Relaxed structures: Ir3Sr on amorphous HfSiO4

The learned potential PET-MAD made the oxide and the electrode by melting and quenching. DFT then relaxed the atoms toward forces of 0.1 eV/Å.

A periodic stack of oxide and electrode (Hf19Ir37O76Si19Sr12), relaxed in r2SCAN:
163
Lattice="10.5 0 0 0 10.5 0 0 0 25.064" pbc="T T T"
O 7.194 5.687 0.147
O 7.243 8.35 0.097
Si 6.76 4.129 0.385
O 5.127 4.166 0.393
Si 2.775 9.986 0.371
Si 3.55 4.305 0.639
O 2.887 8.392 0.645
O 0.081 6.291 0.783
Si 10.16 0.098 0.939
O 1.368 0.168 1.007
O 6.762 0.188 0.98
O 3.99 0.241 1.115
O 3.064 5.807 1.144
O 5.265 7.174 1.174
Si 3.7 7.281 1.538
O 9.561 9.247 1.541
O 7.453 3.632 1.726
Si 5.417 0.279 1.92
O 9.888 1.411 1.867
O 3.204 3.369 1.956
O 0.546 3.655 2.113
Hf 7.713 8.982 2.233
Hf 0.528 5.611 2.598
Hf 1.303 1.82 2.836
Hf 8.993 3.237 2.831
O 5.391 1.556 2.857
O 5.639 9.422 2.851
O 3.545 7.637 3.09
O 9.365 5.089 3.395
O 7.72 7.375 3.387
Si 3.39 3.786 3.549
O 8.23 10.205 3.697
O 1.362 0.108 3.796
O 2.344 5.009 3.845
O 7.841 2.346 4.183
O 2.844 2.369 4.173
O 4.839 3.92 4.192
O 0.722 7.022 4.238
O 0.044 2.492 4.343
Hf 4.674 8.521 4.58
Si 7.955 0.839 4.775
Hf 4.992 1.735 4.801
Si 7.526 7.095 4.965
O 3.967 10.491 4.985
O 4.567 6.537 5.264
O 7.173 5.583 5.488
Hf 2.575 6.318 5.468
O 6.493 8.217 5.525
O 6.546 0.658 5.554
Si 0.068 7.556 5.631
Hf 1.967 10.25 5.569
O 2.879 8.367 5.655
O 8.973 7.178 5.843
Si 10.267 2.153 5.932
O 9.105 0.969 5.961
O 0.317 9.102 6.035
Hf 5.313 4.86 6.309
O 1.142 1.478 6.532
O 5.076 2.819 6.514
O 9.596 3.422 6.731
O 0.898 6.68 6.746
O 3.24 5.01 6.854
Hf 8.573 5.195 7.221
Sr 7.324 1.996 7.587
Sr 3.058 2.612 8.081
Sr 0.421 8.593 8.595
Ir 4.713 0.303 8.695
Ir 6.502 4.896 8.669
Sr 6.442 8.209 8.66
Sr 3.119 5.949 9.301
Ir 8.698 5.913 9.803
Ir 3.461 9.352 10.191
Ir 6.659 1.137 10.276
Ir 8.464 9.741 10.541
Ir 7.595 3.578 10.617
Ir 4.123 1.135 11.057
Ir 5.514 5.054 11.189
Ir 9.835 7.7 11.237
Ir 4.547 7.412 11.532
Sr 0.771 0.571 11.593
Ir 3.482 3.567 11.641
Ir 7.2 7.082 11.644
Ir 1.864 7.897 11.571
Sr 0.177 4.528 11.716
Ir 6.025 9.481 11.652
Ir 5.971 2.583 12.378
Ir 7.9 0.916 12.501
Ir 3.624 9.594 12.795
Ir 7.431 4.777 13.087
Ir 8.153 8.927 13.151
Ir 3.102 6.166 13.256
Ir 9.155 6.579 13.504
Ir 3.657 1.774 13.579
Ir 0.349 8.611 13.625
Ir 4.897 4.452 13.81
Ir 2.177 3.871 13.957
Ir 1.754 0.211 14.409
Ir 9.702 0.249 14.426
Ir 8.222 2.413 14.514
Ir 0.951 6.202 14.517
Sr 5.775 7.372 14.587
Ir 2.686 8.265 14.744
Ir 0.327 2.455 14.816
Ir 9.491 4.609 14.944
Ir 6.993 10.463 14.86
Ir 5.695 2.175 15.029
Ir 4.445 10.348 15.088
Ir 6.987 4.394 15.686
Sr 9.119 7.938 16.214
Sr 3.61 3.873 16.747
Sr 1.631 0.483 17.314
Sr 7.836 1.61 17.453
Si 8.135 4.966 17.668
O 9.151 3.685 18.147
O 9.206 6.325 18.186
O 1.992 2.514 18.726
O 10.193 1.12 18.856
O 6.979 5.069 18.874
Hf 0.085 3.267 19.43
O 4.14 3.682 19.43
Si 9.878 6.5 19.705
O 7.918 0.377 19.862
O 0.85 7.239 19.902
Si 2.975 2.758 20.062
O 6.342 2.341 20.172
Si 9.437 0.802 20.25
Hf 5.935 4.308 20.314
O 10.118 5.01 20.27
O 8.891 7.478 20.54
O 5.542 10.351 20.845
Si 6.713 0.935 20.853
O 9.466 2.354 20.893
O 1.828 3.596 20.925
O 3.42 1.532 21.029
O 6.475 7.23 21.33
O 10.051 10.308 21.3
O 4.658 5.423 21.512
O 2.039 9.622 21.475
Hf 1.795 7.611 21.625
O 7.343 4.362 21.739
O 3.888 7.954 21.818
Si 7.968 7.619 21.861
Hf 3.939 10.25 22.01
Si 5.099 6.848 22.088
O 7.402 1.25 22.357
O 7.841 9.084 22.515
Hf 8.422 3.176 22.671
O 1.479 5.895 22.737
Hf 1.436 3.728 22.921
Hf 0.644 10.389 22.918
O 0.862 1.851 22.994
O 8.59 6.682 23.026
O 0.53 8.211 23.133
O 10.046 4.288 23.41
O 5.296 10.207 23.521
O 5.399 6.925 23.682
Hf 10.322 6.389 23.898
O 2.623 10.278 23.853
Hf 7.154 10.215 23.951
O 7.327 3.153 24.297
O 9.646 0.162 24.447
O 2.703 3.818 24.439
Si 6.314 7.022 25.005

A periodic stack of oxide and electrode (Hf19Ir37O76Si19Sr12), relaxed in r2SCAN:
163
Lattice="10.5 0 0 0 10.5 0 0 0 24.9102" pbc="T T T"
Si 4.666 5.617 0.001
O 9.235 8.37 0.146
O 4.231 10.358 0.166
O 9.449 0.867 0.297
Hf 6.117 3.155 0.292
O 5.953 6.499 0.363
Si 2.031 6.927 0.365
O 6.439 9.032 0.555
Si 5.727 10.464 0.781
O 2.105 8.455 0.91
Hf 2.479 0.022 1.129
O 4.385 4.451 1.115
O 9.221 6.096 1.28
Si 6.027 7.709 1.437
O 0.547 3.773 1.68
O 2.24 6.082 1.775
Si 9.627 0.872 1.921
Hf 2.452 3.776 1.873
O 6.857 3.857 2.008
O 2.884 1.772 2.059
O 4.562 7.839 2.071
O 0.703 0.517 2.296
O 5.71 0.451 2.3
Hf 9.047 8.166 2.431
O 8.752 10.078 2.362
Hf 9.312 4.309 2.522
O 7.214 7.545 2.491
O 9.193 2.207 2.713
Hf 2.773 7.715 2.984
O 0.66 8.125 3.131
O 3.026 9.796 3.078
Si 6.458 4.138 3.631
O 5.795 5.651 3.735
O 10.32 5.44 3.832
O 2.396 3.462 3.89
Hf 1.968 1.048 4.034
Hf 5.131 10.343 4.086
O 8.004 4.146 4.154
O 5.509 3.04 4.289
O 9.085 8.501 4.502
O 3.566 6.795 4.557
O 5.54 8.414 4.577
Si 0.193 8.567 4.657
Si 5.205 6.787 4.751
O 3.718 0.948 5.003
O 0.925 9.952 5.06
O 6.407 0.669 5.272
Si 0.044 5.799 5.409
O 1.118 2.148 5.534
Si 2.063 3.508 5.502
O 0.673 7.332 5.616
Sr 8.616 2.152 5.691
O 1.218 4.809 5.969
O 9.141 5.67 6.15
O 5.79 6.418 6.228
Hf 5.204 2.251 6.282
O 3.403 3.432 6.411
Sr 7.127 8.868 6.473
O 6.685 3.588 6.589
Hf 7.488 5.372 7.184
Sr 1.289 9.666 7.662
Sr 3.929 5.607 7.811
Ir 6.396 0.856 8.473
Ir 4.399 9.839 8.723
Ir 8.779 1.975 8.822
Ir 6.017 3.392 8.88
Ir 8.501 9.858 8.865
Ir 0.059 6.025 9.148
Ir 8.134 7.244 9.099
Ir 8.617 4.435 9.24
Ir 5.697 7.923 9.497
Sr 1.428 3.141 9.686
Ir 4.377 1.537 9.981
Ir 10.327 8.318 9.955
Ir 10.314 0.504 10.154
Ir 6.374 5.681 10.24
Ir 2.31 0.012 10.561
Ir 4.818 3.804 11.013
Ir 4.665 9.533 11.234
Sr 2.759 6.994 11.267
Sr 7.593 2.123 11.482
Sr 7.704 8.974 11.657
Sr 9.496 5.767 11.965
Ir 3.294 2.034 12.256
Ir 0.323 9.149 12.288
Ir 0.781 1.224 12.442
Ir 1.267 3.59 12.789
Ir 5.752 5.619 12.758
Ir 2.84 9.931 13.004
Ir 3.472 4.478 13.346
Ir 5.327 0.363 13.421
Ir 5.319 8.192 13.423
Ir 5.411 2.87 13.508
Ir 9.419 0.211 13.882
Ir 9.647 2.736 13.91
Ir 7.539 4.245 14.01
Ir 1.627 8.155 14.206
Ir 1.279 5.598 14.273
Ir 3.632 6.724 14.327
Ir 7.419 6.8 14.286
Ir 9.55 8.166 14.312
Ir 7.377 1.662 14.492
Ir 7.294 9.405 14.525
Ir 9.528 5.419 14.994
Sr 4.155 9.536 16.019
Sr 5.458 4.71 16.13
Sr 10.366 2.833 16.729
O 4.17 0.628 17.919
O 2.173 2.453 18.082
O 4.838 3.327 18.169
Si 3.76 2.14 18.273
O 3.411 8.714 18.301
O 1.819 6.519 19.16
Si 3.139 7.438 19.198
O 7.442 2.924 19.278
O 4.486 6.518 19.4
O 10.196 1.971 19.505
Hf 3.897 10.176 19.829
O 3.822 1.91 19.953
Hf 1.518 2.263 20.036
Hf 5.69 3.161 20.153
O 8.228 10.261 20.236
O 1.339 4.192 20.349
O 5.694 9.489 20.263
O 1.843 0.229 20.469
Hf 8.448 1.718 20.46
Si 1.137 5.765 20.46
O 10.084 6.154 20.602
O 3.017 8.297 20.639
O 6.48 5.249 20.733
Si 4.992 5.902 20.821
O 4.17 4.494 21.02
Si 7.156 9.302 20.983
O 7.602 7.746 21.089
O 6.436 1.601 21.162
Hf 8.379 5.966 21.514
O 8.654 3.829 21.754
O 1.998 6.244 21.79
O 3.904 0.052 22.017
O 4.574 6.895 22.048
Si 3.026 7.465 22.087
O 1.925 2.28 22.288
Hf 1.808 10.335 22.439
O 8.732 1.481 22.613
O 7.059 9.847 22.582
Hf 5.439 0.957 22.782
Hf 3.766 3.548 22.792
O 10.396 9.847 22.751
Si 8.87 3.02 23.145
O 2.458 8.554 23.094
O 8.807 6.26 23.414
O 5.238 4.661 23.712
Si 1.307 2.488 23.841
O 10.362 3.157 23.761
Hf 8.81 10.146 23.799
O 4.598 2.262 24.112
O 7.78 3.447 24.247
O 1.597 0.919 24.321
O 3.341 6.427 24.408
O 2.342 3.496 24.536
O 0.679 6.59 24.491
Si 9.572 6.777 24.735
O 6.593 1.03 24.781

A periodic stack of oxide and electrode (Hf19Ir37O76Si19Sr12), relaxed in r2SCAN:
163
Lattice="10.5 0 0 0 10.5 0 0 0 25.6084" pbc="T T T"
O 9.16 3.602 0.03
O 10.478 8.6 0.01
O 1.804 3.161 0.136
Si 8.933 8.764 0.406
O 1.47 0.396 0.522
O 5.813 7.795 0.622
O 4.336 1.758 0.73
O 8.486 10.32 0.709
Hf 7.563 4.203 0.955
Hf 0.115 4.469 0.994
O 2.894 7.688 1.378
Hf 2.155 1.837 1.636
O 7.296 2.106 1.63
O 8.623 7.961 1.754
Hf 4.773 8.871 1.829
Si 7.645 0.507 1.898
O 8.891 5.151 2.012
O 0.673 6.257 2.148
O 6.093 10.464 2.1
O 0.53 2.987 2.387
O 5.942 4.224 2.532
O 3.323 10.252 2.537
Hf 5.339 2.228 2.57
Si 1.899 7.207 2.596
O 3.393 2.724 3.032
O 1.209 8.66 2.972
O 8.41 0.363 3.335
Hf 9.316 6.95 3.262
O 1.262 0.801 3.418
O 4.921 7.691 3.498
Si 2.092 9.919 3.555
O 7.59 6.371 3.978
O 2.524 6.591 3.973
Hf 5.892 5.649 4.157
Hf 0.005 2.223 4.26
O 5.288 1.735 4.425
O 9.333 8.607 4.41
O 8.717 3.036 4.475
Si 8.762 10.066 4.763
O 10.321 5.849 4.869
O 2.688 9.564 4.991
Hf 3.543 2.585 5.185
O 1.43 3.143 5.297
Hf 4.019 8.057 5.347
O 9.854 0.615 5.428
O 6.462 4.19 5.41
O 3.707 4.512 5.537
Hf 1.878 5.515 5.676
Si 7.807 3.354 5.768
O 7.494 9.849 5.796
O 5.604 6.756 5.924
Si 9.609 5.729 6.364
O 5.038 9.287 6.534
O 2.854 6.992 6.577
O 7.412 2.09 6.702
O 8.752 4.366 6.668
O 4.296 1.885 6.846
O 8.66 6.94 6.873
Hf 6.934 8.087 6.976
Hf 5.935 0.662 7.051
O 0.498 5.595 7.209
Sr 5.253 4.643 7.65
Sr 9.565 1.004 8.091
Sr 3.417 8.335 8.755
Ir 7.155 9.669 9.089
Sr 9.275 6.267 9.428
Ir 6.237 7.379 9.721
Ir 5.313 0.908 9.825
Ir 5.931 3.282 10.415
Ir 4.2 5.497 10.397
Ir 7.798 1.385 10.579
Ir 10.25 2.852 10.677
Ir 1.96 4.24 10.754
Ir 1.093 9.268 10.777
Ir 8.943 9.521 10.979
Ir 3.579 2.388 11.166
Ir 1.324 1.105 11.279
Ir 1.998 6.701 11.289
Ir 3.62 10.188 11.371
Ir 6.23 9.609 11.535
Ir 6.37 5.551 11.648
Ir 8.159 3.751 11.654
Ir 4.461 7.671 11.684
Ir 10.413 5.165 12.061
Ir 7.792 7.6 12.256
Ir 10.31 7.746 12.266
Ir 9.488 1.085 12.518
Ir 3.389 4.938 12.95
Sr 5.892 1.971 13.097
Ir 2.22 8.625 13.131
Ir 1.696 3.145 13.167
Ir 2.829 0.816 13.551
Ir 8.109 5.425 13.696
Ir 4.731 9.413 13.681
Ir 7.621 9.727 13.73
Ir 9.708 3.435 13.951
Ir 10.348 9.587 14.031
Ir 5.595 5.114 14.202
Ir 3.966 7.07 14.354
Ir 6.446 7.582 14.558
Ir 0.686 1.448 14.746
Sr 0.915 6.042 14.704
Ir 8.548 1.199 14.93
Ir 7.41 3.425 15.194
Sr 3.327 3.259 15.751
Sr 2.352 9.478 16.045
Sr 5.947 0.289 16.369
Sr 8.778 8.66 16.425
Sr 6.404 5.488 17.114
Sr 9.782 2.535 17.291
O 0.472 5.032 18.441
O 2.967 3.729 18.721
O 7.787 9.675 18.73
O 8.514 4.299 18.756
O 8.737 6.924 18.819
O 5.67 0.862 19.007
O 6.056 3.658 19.112
Si 9.538 5.529 19.143
Si 7.12 0.448 19.546
O 8.06 1.818 19.493
Si 1.696 4.423 19.454
Si 7.521 3.367 19.712
Hf 4.434 2.582 19.791
O 0.918 3.282 20.349
O 2.22 5.667 20.329
Hf 7.808 8.228 20.282
O 9.852 5.487 20.696
O 6.142 7.42 20.92
O 1.926 8.274 20.857
O 7.2 10.17 21.048
O 7.779 3.803 21.227
O 3.166 2.68 21.426
O 5.606 1.925 21.479
Si 2.173 6.801 21.479
O 1.213 0.952 21.654
Si 1.543 2.524 21.675
O 9.103 7.763 21.651
O 4.332 9.771 21.89
Hf 2.373 9.849 21.957
Si 9.778 6.331 22.076
O 3.703 6.776 22.111
Si 5.326 6.804 22.216
O 5.895 5.247 22.3
Hf 5.807 0.279 22.549
O 0.866 6.484 22.452
Si 7.392 4.491 22.654
Hf 4.737 3.32 22.86
O 8.654 5.5 22.965
O 1.144 3.262 23.06
O 6.718 3.388 23.619
O 5.844 7.488 23.582
O 4.165 1.433 23.695
O 2.005 9.14 23.656
O 3.366 4.318 23.869
Si 1.84 4.045 24.346
O 6.127 0.293 24.533
O 8.019 8.112 24.822
O 0.953 5.264 24.917
Si 6.668 7.22 25.005
Si 4.652 0.7 25.122
O 6.927 5.65 25.309
Hf 1.871 9.112 25.605
O 3.963 9.793 25.583
